Relaxed point defects in MgAl2Se2S2 (R-3m)

Each is one defect in a periodic cell, named by the atoms that it adds and removes. Nearby atoms may have rearranged, and its site needn't be the most stable one. Unless it was free, the lattice is the bulk crystal's, which may come from another functional.

Na in place of one Al atom (Al13Mg7NaS14Se14), relaxed in r2SCAN+rVV10:
49
Lattice="-9.4984 -3.2903 0 -7.5987 6.5807 0 -1.8997 -1.0968 -12.5518" pbc="T T T"
Mg -11.388 -4.186 -12.531
Mg -5.956 -0.958 -12.477
Mg -11.56 2.112 -12.53
S -9.676 3.417 -11.379
S -3.893 0.029 -11.273
S -13.365 3.363 -11.261
S -9.527 -3.231 -11.168
S -11.499 -0.01 -11.206
S -15.284 0.057 -11.238
S -7.797 0.131 -11.198
Al -9.586 3.391 -9.179
Al -15.262 0.085 -9.079
Al -3.86 0.075 -9.107
Al -13.362 3.354 -9.094
Al -9.56 -3.222 -9.004
Al -11.459 0.044 -9.039
Al -7.686 0.088 -9.04
Se -13.38 -1.047 -7.989
Se -5.762 -1.023 -8.022
Se -15.235 2.254 -7.976
Se -11.444 2.268 -8.047
Se -7.702 2.309 -8.044
Se -9.595 5.533 -8
Se -9.564 -1.026 -7.935
Se -9.226 -3.358 -4.751
Se -9.307 2.975 -4.751
Se -11.286 -0.166 -4.576
Se -7.331 -0.194 -4.598
Se -13.01 3.218 -4.604
Se -5.522 3.152 -4.579
Se -3.28 -0.305 -3.707
Al -14.98 2.197 -3.667
Al -9.333 -1.311 -3.594
Al -7.501 1.973 -3.625
Al -11.118 2.063 -3.563
Al -5.547 -1.273 -3.377
Al -3.658 2.151 -3.389
Na -8.158 4.681 -2.791
S -2.49 -0.752 -1.648
S -15.301 2.252 -1.465
S -9.56 -1.059 -1.415
S -11.448 2.204 -1.392
S -7.685 2.257 -1.43
S -5.882 -1.102 -1.253
S -3.933 2.332 -1.258
Mg -11.484 0.038 -0.046
Mg -7.733 0.056 -0.026
Mg -13.372 3.3 -0.022
Mg -5.82 3.401 -0.047

Na in place of one Al atom (Al13Mg7NaS14Se14, charge +2), relaxed in r2SCAN+rVV10:
49
Lattice="-9.4984 -3.2903 0 -7.5987 6.5807 0 -1.8997 -1.0968 -12.5518" pbc="T T T"
Mg -9.551 -1.216 -12.452
Mg -5.935 -0.826 -12.374
Mg -14.909 2.388 -12.425
Mg -7.417 2.267 -12.264
Mg -11.33 -4.17 -12.168
Mg -11.394 2.143 -12.145
S -11.377 -0.065 -11.18
S -3.875 0.096 -11.221
S -15.069 0.175 -11.23
S -9.455 3.38 -11.16
S -13.157 3.544 -11.182
S -9.33 -3.299 -11.117
S -7.791 0.118 -11.12
Al -11.399 0.049 -8.99
Al -15.157 0.119 -9.035
Al -3.832 0.096 -9.022
Al -13.282 3.41 -8.982
Al -9.496 3.386 -8.952
Al -9.479 -3.209 -8.922
Al -7.632 0.091 -8.933
Se -11.411 2.253 -7.969
Se -7.564 2.313 -7.96
Se -13.312 -1.02 -7.948
Se -9.523 -1.016 -7.884
Se -5.715 -0.999 -7.925
Se -15.156 2.279 -7.924
Se -9.534 5.587 -7.946
Se -9.633 3.041 -4.894
Se -5.746 3.297 -4.756
Se -9.605 -3.284 -4.719
Se -7.696 -0.217 -4.674
Se -4.088 0.091 -4.681
Se -11.505 -0.092 -4.506
Se -13.318 3.218 -4.413
Al -7.705 2.068 -4.042
Al -15.394 2.186 -3.797
Al -9.595 -1.238 -3.557
Al -5.76 -1.087 -3.543
Al -11.333 2.105 -3.546
Al -3.964 2.138 -3.546
Na -9.774 5.342 -3.379
S -7.485 2.067 -1.746
S -8.009 4.054 -1.747
S -15.779 1.921 -1.492
S -9.522 -1.193 -1.334
S -5.722 -1.01 -1.316
S -3.862 2.29 -1.33
S -11.207 2.382 -1.338
Mg -11.37 0.081 -0.118

Na in place of one Al atom (Al13Mg7NaS14Se14, charge +4, atomic moments summing to 1.3 μB), relaxed in r2SCAN+rVV10:
49
Lattice="-9.4984 -3.2903 0 -7.5987 6.5807 0 -1.8997 -1.0968 -12.5518" pbc="T T T"
Mg -7.523 2.322 -12.497
Mg -11.196 -4.217 -12.318
Mg -5.954 -0.865 -12.324
S -3.832 -0.077 -11.281
S -15.108 0.085 -11.264
S -11.406 -0.189 -11.166
S -7.824 0.18 -11.196
Mg -11.412 2.195 -11.239
S -13.437 3.442 -11.196
S -9.38 3.441 -11.194
S -9.363 -3.218 -11.109
Al -3.838 0.021 -9.071
Al -15.187 0.059 -9.055
Al -11.41 -0.1 -8.962
Al -7.663 0.08 -9
Al -13.423 3.394 -8.986
Al -9.423 3.424 -8.979
Al -9.5 -3.241 -8.914
Se -11.417 2.228 -8.169
Se -13.354 -1.106 -7.966
Se -5.747 -1.01 -7.97
Se -7.585 2.269 -7.953
Se -9.494 -1.058 -7.864
Se -15.213 2.2 -7.901
Se -9.551 5.575 -7.927
Se -9.476 3.369 -4.857
Se -9.424 -3.296 -4.696
Se -11.375 -0.061 -4.71
Se -7.613 -0.024 -4.713
Se -3.83 0.077 -4.699
Se -13.273 3.351 -4.676
Se -5.659 3.36 -4.701
Al -11.325 2.195 -3.905
Al -7.623 2.235 -3.896
Al -9.473 -1.145 -3.62
Al -5.661 -1.014 -3.623
Al -3.821 2.217 -3.63
Al -15.159 2.256 -3.616
Na -9.514 5.666 -2.84
S -11.196 2.155 -1.593
S -7.776 2.202 -1.587
S -9.52 -1.205 -1.405
S -5.6 -0.989 -1.404
S -15.176 2.245 -1.392
S -3.824 2.281 -1.409
S -9.499 3.293 -1.247
Mg -11.371 -0.099 -0.001
Mg -7.618 -0.07 -0.034
Mg -13.31 3.395 -0.045

Na in place of one Al atom (Al13Mg7NaS14Se14, charge -1, atomic moments summing to 0.7 μB), relaxed in r2SCAN+rVV10:
49
Lattice="-9.4984 -3.2903 0 -7.5987 6.5807 0 -1.8997 -1.0968 -12.5518" pbc="T T T"
Mg -5.668 -1.156 -12.497
Mg -11.405 2.235 -12.484
Mg -9.482 5.461 -12.507
S -9.492 -3.289 -11.185
S -15.185 -0.011 -11.229
S -11.389 -0.006 -11.205
S -7.598 -0.005 -11.211
S -13.336 3.248 -11.158
S -3.799 0.017 -11.146
S -9.465 3.258 -11.149
Al -15.193 0.017 -9.065
Al -9.504 -3.263 -9.023
Al -11.401 0.022 -9.045
Al -7.607 0.023 -9.048
Al -3.809 0.021 -8.985
Al -13.311 3.301 -9.002
Al -9.498 3.308 -8.988
Se -9.507 -1.065 -7.956
Se -15.215 2.19 -7.951
Se -7.578 2.204 -7.957
Se -13.303 -1.059 -7.95
Se -5.729 -1.088 -7.942
Se -11.414 2.199 -7.938
Se -9.501 5.505 -7.919
Se -4.033 0.123 -4.751
Se -9.464 2.952 -4.782
Se -9.236 -3.183 -4.728
Se -11.415 -0.099 -4.533
Se -7.577 -0.034 -4.506
Se -13.179 3.254 -4.535
Se -5.702 3.346 -4.531
Na -9.497 5.42 -3.755
Al -9.471 -1.174 -3.529
Al -5.643 -1.096 -3.532
Al -11.285 2.118 -3.541
Al -3.852 2.118 -3.533
Al -7.615 2.184 -3.547
Al -15.165 2.255 -3.524
S -9.487 -1.112 -1.329
S -5.671 -1.083 -1.336
S -3.757 2.143 -1.335
S -15.168 2.195 -1.331
S -11.342 2.218 -1.345
S -7.624 2.257 -1.344
S -9.441 5.561 -1.219
Mg -11.375 0.001 -0.029
Mg -7.587 0 -0.026
Mg -13.296 3.292 -0.043
Mg -5.676 3.272 -0.039

Na in place of one Al atom (Al13Mg7NaS14Se14, charge +1, atomic moments summing to 0.6 μB), relaxed in r2SCAN+rVV10:
49
Lattice="-9.4984 -3.2903 0 -7.5987 6.5807 0 -1.8997 -1.0968 -12.5518" pbc="T T T"
Mg -7.704 2.248 -12.526
Mg -11.211 -4.185 -12.37
Mg -5.941 -1.119 -12.433
Mg -11.444 1.929 -12.332
S -3.881 -0.046 -11.364
S -15.23 -0.015 -11.258
S -13.278 3.257 -11.256
S -9.622 3.38 -11.319
S -7.715 0.082 -11.201
S -9.368 -3.24 -11.125
S -11.42 -0.174 -11.131
Al -3.843 0.001 -9.168
Al -15.226 0.013 -9.084
Al -13.329 3.282 -9.072
Al -9.549 3.322 -9.114
Al -9.502 -3.282 -8.958
Al -11.42 -0.033 -8.96
Al -7.656 0.023 -9.025
Se -13.365 -1.147 -7.996
Se -5.721 -1.086 -8.037
Se -15.189 2.169 -7.955
Se -11.42 2.203 -8.007
Se -7.656 2.241 -8.025
Se -9.576 5.497 -8.022
Se -9.51 -1.091 -7.889
Se -9.363 -3.339 -4.681
Se -9.389 3.159 -4.676
Se -5.68 3.266 -4.657
Se -11.31 -0.063 -4.598
Se -7.488 -0.122 -4.608
Se -13.117 3.249 -4.596
Se -3.59 -0.101 -4.07
Al -15.098 2.239 -3.657
Al -9.435 -1.278 -3.561
Al -7.6 2.057 -3.622
Al -11.186 2.153 -3.56
Al -3.784 2.309 -3.603
Al -5.709 -1.218 -3.439
Na -8.347 4.763 -2.555
S -2.604 0.012 -2.074
S -9.496 -1.1 -1.361
S -15.278 2.185 -1.43
S -11.347 2.253 -1.363
S -7.653 2.255 -1.403
S -3.852 2.373 -1.394
S -5.812 -1.141 -1.278
Mg -11.397 0.036 -0.056
Mg -7.642 0.024 -0.03
Mg -13.309 3.24 -0.034

Na in place of one Al atom (Al13Mg7NaS14Se14, charge +3, atomic moments summing to 0.6 μB), relaxed in r2SCAN+rVV10:
49
Lattice="-9.4984 -3.2903 0 -7.5987 6.5807 0 -1.8997 -1.0968 -12.5518" pbc="T T T"
Mg -13.284 -1.201 -12.535
Mg -7.468 2.34 -12.521
Mg -5.95 -0.865 -12.362
Mg -11.179 -4.203 -12.348
S -3.82 -0.094 -11.28
S -15.068 0.092 -11.263
Mg -11.401 2.213 -11.253
S -11.406 -0.165 -11.164
S -7.8 0.203 -11.217
S -13.434 3.449 -11.21
S -9.361 3.446 -11.198
S -9.38 -3.187 -11.1
Al -3.833 0.028 -9.079
Al -15.174 0.073 -9.074
Al -11.404 -0.086 -8.968
Al -7.658 0.097 -9.029
Al -13.425 3.406 -9.004
Al -9.413 3.434 -8.991
Al -9.493 -3.218 -8.916
Se -11.416 2.247 -8.176
Se -13.346 -1.096 -7.97
Se -5.753 -1.001 -7.984
Se -7.573 2.279 -7.965
Se -9.483 -1.03 -7.868
Se -15.206 2.21 -7.91
Se -9.543 5.585 -7.931
Se -9.494 3.351 -4.854
Se -9.432 -3.309 -4.658
Se -11.383 -0.087 -4.691
Se -7.633 -0.039 -4.683
Se -3.877 0.049 -4.721
Se -13.285 3.326 -4.658
Se -5.651 3.346 -4.669
Al -11.332 2.175 -3.898
Al -7.633 2.23 -3.898
Al -9.485 -1.177 -3.588
Al -5.671 -1.028 -3.615
Al -3.819 2.157 -3.611
Al -15.185 2.256 -3.586
Na -9.542 5.659 -2.894
S -11.196 2.153 -1.591
S -7.774 2.21 -1.59
S -9.512 -1.151 -1.378
S -5.611 -1.028 -1.398
S -15.211 2.236 -1.375
S -3.799 2.235 -1.402
S -9.501 3.295 -1.255
Mg -7.604 -0.059 -0.016
Mg -13.353 3.375 -0.008

Na in place of one Al atom (Al31Mg16NaS32Se32, charge -2), relaxed in r2SCAN+rVV10:
112
Lattice="-15.1974 0 0 -7.5987 -13.1613 0 -7.5987 4.3871 12.5518" pbc="T T T"
Mg -17.1 -9.879 0.032
Mg -13.3 -9.881 0.029
Mg -9.492 -9.858 0.013
Mg -5.71 -9.857 0.015
Mg -15.198 -6.589 0.03
Mg -13.276 -3.303 0.012
Mg -1.923 -3.302 0.018
Mg -15.2 -0.009 0.029
Mg -11.387 -0.025 0.016
Mg -3.815 -0.026 0.018
S -7.601 -8.74 1.343
S -11.366 -2.221 1.343
S -3.834 -2.22 1.347
S -20.895 -12.068 1.369
S -17.091 -12.073 1.369
S -13.309 -12.072 1.369
S -9.504 -12.068 1.37
S -18.996 -8.773 1.368
S -15.199 -8.782 1.378
S -11.403 -8.774 1.366
S -17.103 -5.499 1.369
S -13.293 -5.498 1.366
S -9.536 -5.513 1.414
S -5.664 -5.512 1.417
S -15.197 -2.206 1.37
S -7.6 -2.158 1.418
Al -22.796 -8.757 3.499
Al -19.005 -8.764 3.525
Al -15.202 -8.773 3.537
Al -11.395 -8.767 3.524
Al -17.107 -5.484 3.526
Al -13.291 -5.481 3.523
Al -19.014 -2.198 3.504
Al -15.2 -2.192 3.529
Al -11.387 -2.201 3.499
Al -17.099 1.097 3.53
Al -13.301 1.097 3.529
Al -9.497 1.09 3.527
Al -5.707 1.091 3.526
Al -20.888 -5.489 3.56
Al -9.51 -5.489 3.557
Al -7.6 -2.181 3.562
Se -20.906 -9.861 4.597
Se -17.107 -9.873 4.609
Se -13.296 -9.871 4.607
Se -9.49 -9.858 4.596
Se -18.983 -6.588 4.645
Se -15.197 -6.574 4.609
Se -11.416 -6.589 4.638
Se -7.601 -6.584 4.632
Se -17.113 -3.288 4.597
Se -13.286 -3.287 4.597
Se -9.505 -3.288 4.633
Se -5.698 -3.288 4.635
Se -15.199 0.001 4.623
Se -11.397 -0.012 4.596
Se -7.603 0.018 4.644
Se -3.809 -0.009 4.599
Se -15.202 -2.533 7.777
Se -17.362 1.226 7.788
Se -13.053 1.221 7.796
Se -26.617 -8.753 8.02
Se -22.806 -8.812 8.015
Se -18.991 -8.758 8.02
Se -15.199 -8.795 8.012
Se -24.704 -5.504 8.028
Se -20.904 -5.508 8.025
Se -17.132 -5.549 8.018
Se -13.272 -5.541 8.018
Se -22.799 -2.213 8.024
Se -18.987 -2.209 8.017
Se -11.414 -2.208 8.017
Se -20.946 1.069 8.011
Se -9.46 1.068 8.024
Na -15.213 -0.043 8.814
Al -24.736 -9.954 9.043
Al -20.876 -9.955 9.044
Al -17.033 -3.319 9.036
Al -13.37 -3.312 9.038
Al -18.969 0.038 9.039
Al -11.442 0.036 9.043
Al -17.108 -9.893 9.072
Al -13.296 -9.899 9.072
Al -22.803 -6.63 9.087
Al -19 -6.609 9.109
Al -15.201 -6.595 9.072
Al -11.409 -6.606 9.112
Al -20.878 -3.3 9.085
Al -9.524 -3.297 9.087
Al -7.6 -0.014 9.109
S -15.199 -6.598 11.241
S -17.094 -3.307 11.214
S -13.303 -3.306 11.216
S -19.001 -0.006 11.216
S -11.394 -0.004 11.22
S -20.905 3.284 11.241
S -17.108 3.282 11.219
S -13.292 3.283 11.22
S -9.495 3.283 11.241
S -26.596 -6.589 11.275
S -22.8 -6.589 11.252
S -19.001 -6.59 11.273
S -24.695 -3.302 11.253
S -20.901 -3.303 11.251
S -22.799 -0.013 11.273
S -15.195 -0.004 11.32
Mg -18.976 -2.192 12.543
Mg -11.42 -2.189 12.547
Mg -15.198 -2.099 12.521
Mg -17.011 1.039 12.523
Mg -13.384 1.041 12.528
Mg -15.2 4.354 12.548
